Relaxed structures: Im-3m Na(111) on Fm-3m Au(111)

1 cell of Na(111) on 4 of Au(111), with [01-1] along [10-1]; the film is strained by −1.7% and −1.7% in the plane and +1.6% along its normal. The learned potential PET-MAD placed the film on the substrate, for up to three pairs of terminations. DFT then relaxed up to 6 Å on each side of the interface, with the rest of the substrate held and the rest of the film rigid, and the same atoms of each slab alone.

The interface (Au20Na10), relaxed in r2SCAN+rVV10:
30
Lattice="5.8147 0 0 -2.9074 5.0357 0 0 0 35.84" pbc="T T F"
Au 0.001 1.676 6.985
Au 2.909 1.676 6.985
Au -1.452 4.194 6.985
Au 1.455 4.194 6.985
Au 1.454 2.514 9.413
Au 4.361 2.514 9.413
Au 0 5.032 9.413
Au 2.908 5.032 9.413
Au 1.454 0.839 11.784
Au 4.361 0.839 11.784
Au 0 3.357 11.784
Au 2.907 3.357 11.784
Au 0.007 1.679 14.137
Au 2.941 1.681 14.132
Au -1.435 4.172 14.133
Au 1.472 4.191 14.11
Au 2.923 -0.001 16.492
Au 1.488 2.502 16.499
Au -2.869 5.025 16.498
Au -1.414 2.503 16.792
Na 1.458 4.205 18.792
Na 1.452 0.851 18.922
Na 4.338 2.541 19.865
Na 1.351 4.262 21.973
Na 1.352 0.904 22.678
Na 4.252 2.589 24.072
Na 1.344 4.267 25.338
Na 1.344 0.912 26.626
Na 4.249 2.592 27.627
Na 1.349 4.276 28.88

The strained slab of Im-3m Na(111) alone (Na10), relaxed in r2SCAN+rVV10:
10
Lattice="5.8147 0 0 -2.9074 5.0357 0 0 0 24" pbc="T T F"
Na 1.292 4.278 6.629
Na 1.283 0.924 7.959
Na 4.193 2.604 8.876
Na 1.298 4.285 10.209
Na 1.325 0.921 11.503
Na 4.239 2.6 12.564
Na 1.331 4.279 13.83
Na 1.331 0.923 15.117
Na 4.237 2.604 16.118
Na 1.336 4.287 17.371
